Relaxed surfaces of Zr2RhCu (Fm-3m)

Miller indices refer to the conventional cell with roughly a = 6.5 Å. A slab's termination, or an adsorbate's site, needn't be the most stable one. Unless it was free, the lattice is the bulk crystal's, which may come from another functional.

A (110) slab (4 Cu, 4 Rh and 8 Zr atoms), relaxed in RPBE with the first 8 atoms held:
16
Lattice="4.6839 0 0 0 6.624 0 0 0 22.0258" pbc="T T F"
Cu 2.342 0 9.842
Zr 0 1.656 9.842
Rh 2.342 3.312 9.842
Zr 0 4.968 9.842
Rh 0 0 12.184
Zr 2.342 1.656 12.184
Cu 0 3.312 12.184
Zr 2.342 4.968 12.184
Zr 2.342 1.612 7.514
Zr 2.342 5.012 7.514
Cu 0 3.312 7.579
Rh 0 0 7.781
Rh 2.342 3.312 14.244
Cu 2.342 0 14.447
Zr 0 1.7 14.512
Zr 0 4.924 14.512

A (110) slab (4 Cu, 4 Rh and 8 Zr atoms), relaxed in RPBE with the first 8 atoms held:
16
Lattice="4.6839 0 0 0 6.624 0 0 0 22.0258" pbc="T T F"
Zr 2.342 1.612 6.264
Cu 0 3.312 6.329
Zr 2.342 5.012 6.264
Rh 0 0 6.531
Cu 2.342 0 8.592
Zr 0 1.656 8.592
Rh 2.342 3.312 8.592
Zr 0 4.968 8.592
Zr 2.342 1.65 10.929
Zr 2.342 4.974 10.929
Cu 0 3.312 11.081
Rh 0 0 11.221
Rh 2.342 3.312 12.994
Cu 2.342 0 13.195
Zr 0 1.688 13.352
Zr 0 4.936 13.352

A (110) slab with CO added as an adsorbate (1 C, 8 Cu, 1 O, 8 Rh and 16 Zr atoms), relaxed in RPBE with the first 16 atoms held:
34
Lattice="4.6839 6.624 0 -4.6839 6.624 0 0 0 22.0258" pbc="T T F"
Cu 0 3.312 6.329
Zr -2.342 5.012 6.264
Zr 2.342 5.012 6.264
Zr -2.342 8.236 6.264
Zr 2.342 8.236 6.264
Cu 0 9.936 6.329
Rh 0 0 6.531
Rh 0 6.624 6.531
Zr 0 1.656 8.592
Rh -2.342 3.312 8.592
Rh 2.342 3.312 8.592
Zr 0 4.968 8.592
Cu -2.342 6.624 8.592
Cu 2.342 6.624 8.592
Zr 0 8.28 8.592
Zr 0 11.592 8.592
Zr 2.337 4.982 10.919
Rh 0.006 6.767 10.942
Zr -2.355 8.265 10.915
Zr 2.373 8.303 10.943
Rh -0.01 13.099 10.94
Cu 0.072 3.34 11.038
Zr -2.291 4.951 10.972
Cu 0.031 9.928 11.071
Rh -2.214 9.922 12.944
Cu -2.347 6.624 13.149
Cu 2.357 6.627 13.14
Rh 2.092 9.885 13.093
Zr -0.029 8.249 13.293
Zr -0.026 11.574 13.293
Zr 0.015 1.739 13.392
Zr 0.063 4.89 13.517
C -1.017 3.206 14.543
O -0.879 4.263 15.309

A (110) slab (8 Cu, 8 Rh and 16 Zr atoms), relaxed in RPBE with the first 16 atoms held:
32
Lattice="4.6839 6.624 0 -4.6839 6.624 0 0 0 22.0258" pbc="T T F"
Cu 0 3.312 6.329
Zr -2.342 5.012 6.264
Zr 2.342 5.012 6.264
Zr -2.342 8.236 6.264
Zr 2.342 8.236 6.264
Cu 0 9.936 6.329
Rh 0 0 6.531
Rh 0 6.624 6.531
Zr 0 1.656 8.592
Rh -2.342 3.312 8.592
Rh 2.342 3.312 8.592
Zr 0 4.968 8.592
Cu -2.342 6.624 8.592
Cu 2.342 6.624 8.592
Zr 0 8.28 8.592
Zr 0 11.592 8.592
Zr -2.298 4.986 10.928
Zr 2.294 4.987 10.928
Zr -2.3 8.272 10.934
Zr 2.296 8.271 10.934
Rh -0.002 0.025 11.091
Cu -0.003 3.261 11.08
Cu -0.003 9.956 11.085
Rh -0.004 6.645 11.453
Rh -2.345 3.322 12.989
Rh 2.341 3.323 12.989
Cu -2.319 6.629 13.213
Cu 2.314 6.629 13.213
Zr -0.003 1.653 13.32
Zr -0.003 11.611 13.305
Zr -0.002 4.887 13.409
Zr -0.002 8.375 13.427
